Relaxed structures from a DFT study of these cases:
- a single Mo adatom on α-cristobalite SiO2(101) with 4.9 F per nm²
- a 2-atom Mo cluster on α-cristobalite SiO2(101) with 4.9 F per nm²
- a 3-atom Mo cluster on α-cristobalite SiO2(101) with 4.9 F per nm²
- a 4-atom Mo cluster on α-cristobalite SiO2(101) with 4.9 F per nm²
- a 5-atom Mo cluster on α-cristobalite SiO2(101) with 4.9 F per nm²
- a 6-atom Mo cluster on α-cristobalite SiO2(101) with 4.9 F per nm²

They can include metastable forms and reference structures, such as a clean host or a free molecule. Learned potentials proposed many of the starting structures, and made any amorphous part.

A slab (F8H8Mo6O56Si32), relaxed in rev-vdW-DF2 with the first 40 atoms held:
110
Lattice="12.8567 0 0 -2.0524 12.6918 0 0 0 26.7" pbc="T T F"
H 7.08 2.814 2
H 3.353 5.987 2
H -0.375 9.16 2
H 8.755 12.333 2
H 1.73 0.184 2.474
H 10.859 3.357 2.474
H 7.132 6.53 2.474
H 3.405 9.703 2.474
O 5.86 1.102 3.332
O 2.133 4.275 3.332
O 11.262 7.448 3.332
O 7.535 10.621 3.332
Si 6.589 2.542 3.355
Si 2.862 5.715 3.355
Si -0.866 8.888 3.355
Si 8.264 12.061 3.355
Si 2.254 0.294 3.843
O 9.267 0.518 3.774
Si 11.383 3.467 3.843
O 5.539 3.691 3.774
Si 7.656 6.64 3.843
O 1.812 6.864 3.774
Si 3.929 9.813 3.843
O 10.941 10.037 3.774
O 0 2.816 3.898
O 9.129 5.989 3.898
O 5.402 9.162 3.898
O 1.675 12.335 3.898
Si 5.232 0.017 4.345
O 2.383 1.84 4.29
Si 1.505 3.19 4.345
O 11.512 5.013 4.29
Si 10.634 6.363 4.345
O 7.785 8.186 4.29
Si 6.907 9.536 4.345
O 4.058 11.359 4.29
O 7.806 2.578 4.414
O 4.078 5.75 4.414
O 0.351 8.923 4.414
O 9.48 12.096 4.414
Si 9.104 1.714 4.864
O 10.414 2.673 4.895
Si 5.374 4.889 4.859
O 6.686 5.847 4.894
Si 1.647 8.055 4.871
O 2.959 9.019 4.889
Si 10.782 11.237 4.857
O -0.765 12.196 4.892
O 5.264 0.685 5.838
O 1.543 3.84 5.83
O 10.684 6.99 5.843
O 6.951 10.143 5.863
O 8.896 1.081 6.347
O 5.131 4.287 6.349
O 1.432 7.454 6.361
O 10.584 10.642 6.355
Si 4.724 0.407 7.34
O 5.604 8.431 7.346
O 1.896 11.677 7.309
O 0.248 2.222 7.43
Si 0.999 3.672 7.351
O 9.368 5.324 7.398
Si 10.185 6.735 7.369
Si 6.375 9.859 7.353
O 0.044 4.893 7.741
O 9.112 7.928 7.72
Si 9.525 1.242 7.841
O 3.664 1.538 7.825
O 7.302 3.772 7.776
Si 5.833 4.435 7.809
Si -1.634 10.844 7.837
O 5.313 11.019 7.755
O 11.022 0.611 7.898
O 3.484 6.911 7.95
Si 2.023 7.651 7.863
O -0.175 10.137 7.934
O 2.317 9.239 8.166
O -1.448 12.412 8.222
O 9.628 2.789 8.28
Si 8.782 4.161 8.349
O 5.952 5.993 8.257
Si 5.005 7.299 8.334
Si 1.353 10.527 8.302
O 5.947 0.429 8.41
Si 12.52 1.038 8.352
O 2.284 3.699 8.358
O 11.374 6.83 8.446
O 7.565 9.889 8.471
Si 3.534 2.811 8.814
Si 8.947 9.11 8.8
Si 5.181 12.228 8.828
O 8.575 0.433 8.881
O 4.909 3.649 8.893
O 10.204 10.126 8.881
O 0.978 7.131 8.975
Si -0.411 5.697 9.151
F 11.007 4.575 9.479
F 5.06 7.842 9.839
F 1.42 11.05 9.808
F 12.528 1.497 9.874
F 8.511 4.647 9.857
F 3.243 2.326 10.327
F 8.882 8.486 10.281
F 4.939 11.641 10.28
Mo 0.98 7.532 11.079
Mo 11.307 7.389 11.384
Mo 0.37 5.386 11.522
Mo 10.77 5.41 11.642
Mo 3.006 6.166 11.694
Mo 2.497 4.199 12.005

A slab (F8H8Mo6O56Si32), relaxed in PBEsol with the first 40 atoms held:
110
Lattice="12.8567 0 0 -2.0524 12.6918 0 0 0 26.7" pbc="T T F"
H 7.08 2.814 2
H 3.353 5.987 2
H -0.375 9.16 2
H 8.755 12.333 2
H 1.73 0.184 2.474
H 10.859 3.357 2.474
H 7.132 6.53 2.474
H 3.405 9.703 2.474
O 5.86 1.102 3.332
O 2.133 4.275 3.332
O 11.262 7.448 3.332
O 7.535 10.621 3.332
Si 6.589 2.542 3.355
Si 2.862 5.715 3.355
Si -0.866 8.888 3.355
Si 8.264 12.061 3.355
Si 2.254 0.294 3.843
O 9.267 0.518 3.774
Si 11.383 3.467 3.843
O 5.539 3.691 3.774
Si 7.656 6.64 3.843
O 1.812 6.864 3.774
Si 3.929 9.813 3.843
O 10.941 10.037 3.774
O 0 2.816 3.898
O 9.129 5.989 3.898
O 5.402 9.162 3.898
O 1.675 12.335 3.898
Si 5.232 0.017 4.345
O 2.383 1.84 4.29
Si 1.505 3.19 4.345
O 11.512 5.013 4.29
Si 10.634 6.363 4.345
O 7.785 8.186 4.29
Si 6.907 9.536 4.345
O 4.058 11.359 4.29
O 7.806 2.578 4.414
O 4.078 5.75 4.414
O 0.351 8.923 4.414
O 9.48 12.096 4.414
Si 9.11 1.721 4.847
O 10.41 2.682 4.881
Si 5.381 4.894 4.851
O 6.687 5.853 4.88
Si 1.652 8.066 4.858
O 2.96 9.023 4.88
Si 10.779 11.23 4.855
O -0.766 12.179 4.875
O 5.243 0.656 5.847
O 10.697 7.004 5.836
O 6.951 10.186 5.833
O 1.506 3.747 5.871
O 8.926 1.119 6.343
O 10.591 10.546 6.321
O 5.194 4.32 6.35
O 1.472 7.499 6.366
Si 4.773 0.526 7.394
Si 0.985 3.629 7.413
Si 10.168 6.865 7.355
Si 6.421 10.032 7.351
O 9.31 5.504 7.464
O 5.595 8.65 7.452
O 1.953 11.804 7.55
O 0.114 2.316 7.684
O 0.041 4.931 7.688
O 9.209 8.129 7.692
Si -1.578 10.921 7.746
O 5.458 11.271 7.734
Si 9.627 1.404 7.779
O 3.79 1.733 7.824
Si 5.831 4.583 7.821
Si 2.106 7.724 7.847
O 7.284 3.875 7.924
O 3.566 7.025 7.94
O -0.142 10.179 7.904
O -1.399 12.494 7.856
O 11.042 0.686 8.025
O 9.736 2.991 8.083
O 6.038 6.162 8.137
O 2.301 9.294 8.2
Si 8.79 4.265 8.348
O 6.06 0.632 8.384
O 2.262 3.783 8.42
O 11.376 6.917 8.43
Si 5.069 7.432 8.365
O 7.655 10.081 8.403
Si 1.347 10.583 8.403
Si -0.069 1.024 8.733
Si -0.161 6.059 8.816
Si 8.98 9.267 8.806
Si 5.286 12.449 8.828
O 8.668 0.7 8.941
Si 3.561 2.943 8.881
O 4.843 3.936 8.909
O 1.116 7.045 8.932
O 10.287 10.268 8.929
F 1.449 1.39 9.566
F 8.853 4.65 9.883
F 5.122 7.86 9.886
F 1.321 10.966 9.936
Mo 10.896 0.544 10.238
F -0.384 5.423 10.245
F 8.831 8.617 10.24
F 5.042 11.842 10.263
F 3.498 2.475 10.394
Mo 10.118 11.537 10.876
Mo 0.388 1.194 11.511
Mo 11.161 1.806 12.38
Mo 8.505 12.299 12.75
Mo 10.736 12.417 13.188

A slab (F8H8Mo6O56Si32), relaxed in rev-vdW-DF2 with the first 40 atoms held:
110
Lattice="12.8567 0 0 -2.0524 12.6918 0 0 0 26.7" pbc="T T F"
H 7.08 2.814 2
H 3.353 5.987 2
H -0.375 9.16 2
H 8.755 12.333 2
H 1.73 0.184 2.474
H 10.859 3.357 2.474
H 7.132 6.53 2.474
H 3.405 9.703 2.474
O 5.86 1.102 3.332
O 2.133 4.275 3.332
O 11.262 7.448 3.332
O 7.535 10.621 3.332
Si 6.589 2.542 3.355
Si 2.862 5.715 3.355
Si -0.866 8.888 3.355
Si 8.264 12.061 3.355
Si 2.254 0.294 3.843
O 9.267 0.518 3.774
Si 11.383 3.467 3.843
O 5.539 3.691 3.774
Si 7.656 6.64 3.843
O 1.812 6.864 3.774
Si 3.929 9.813 3.843
O 10.941 10.037 3.774
O 0 2.816 3.898
O 9.129 5.989 3.898
O 5.402 9.162 3.898
O 1.675 12.335 3.898
Si 5.232 0.017 4.345
O 2.383 1.84 4.29
Si 1.505 3.19 4.345
O 11.512 5.013 4.29
Si 10.634 6.363 4.345
O 7.785 8.186 4.29
Si 6.907 9.536 4.345
O 4.058 11.359 4.29
O 7.806 2.578 4.414
O 4.078 5.75 4.414
O 0.351 8.923 4.414
O 9.48 12.096 4.414
Si 9.107 1.718 4.852
O 10.411 2.68 4.89
Si 5.38 4.891 4.857
O 6.688 5.853 4.888
Si 1.651 8.063 4.865
O 2.962 9.023 4.89
Si 10.776 11.226 4.861
O -0.765 12.178 4.883
O 5.243 0.67 5.846
O 10.702 7.019 5.834
O 6.954 10.204 5.831
O 1.509 3.762 5.871
O 8.908 1.102 6.343
O 10.578 10.521 6.319
O 5.19 4.302 6.353
O 1.465 7.482 6.371
Si 10.151 6.853 7.344
Si 6.402 10.027 7.34
Si 4.747 0.523 7.388
Si 0.971 3.626 7.408
O 9.321 5.465 7.418
O 5.589 8.628 7.403
O 1.929 11.788 7.508
O 0.116 2.289 7.653
O 0.003 4.914 7.692
O 9.158 8.095 7.684
O 5.417 11.253 7.731
Si 9.621 1.365 7.779
O 3.757 1.728 7.822
Si 5.838 4.56 7.824
Si -1.59 10.879 7.75
O 7.291 3.844 7.923
O 3.566 6.998 7.945
Si 2.104 7.702 7.854
O -0.149 10.133 7.903
O -1.397 12.451 7.87
O 11.03 0.63 8.014
O 9.751 2.955 8.087
O 6.052 6.145 8.132
O 2.307 9.278 8.203
Si 8.806 4.238 8.329
Si 5.077 7.419 8.345
O 6.023 0.618 8.4
O 2.24 3.786 8.433
O 11.349 6.915 8.438
O 7.627 10.071 8.412
Si 1.342 10.568 8.385
Si -0.067 1.005 8.72
Si -0.188 6.048 8.823
Si 8.947 9.237 8.804
Si 5.254 12.432 8.834
O 8.644 0.676 8.941
Si 3.544 2.941 8.887
O 4.839 3.922 8.912
O 1.103 7.023 8.935
O 10.267 10.226 8.931
F 1.454 1.365 9.556
F 8.879 4.66 9.861
F 5.146 7.882 9.862
F 1.321 10.985 9.917
F 8.79 8.58 10.24
Mo 10.915 0.525 10.266
F -0.415 5.403 10.255
F 5.015 11.811 10.271
F 3.483 2.47 10.408
Mo 10.128 11.51 10.931
Mo 0.424 1.193 11.546
Mo 11.186 1.831 12.407
Mo 8.518 12.319 12.815
Mo 10.767 12.425 13.246
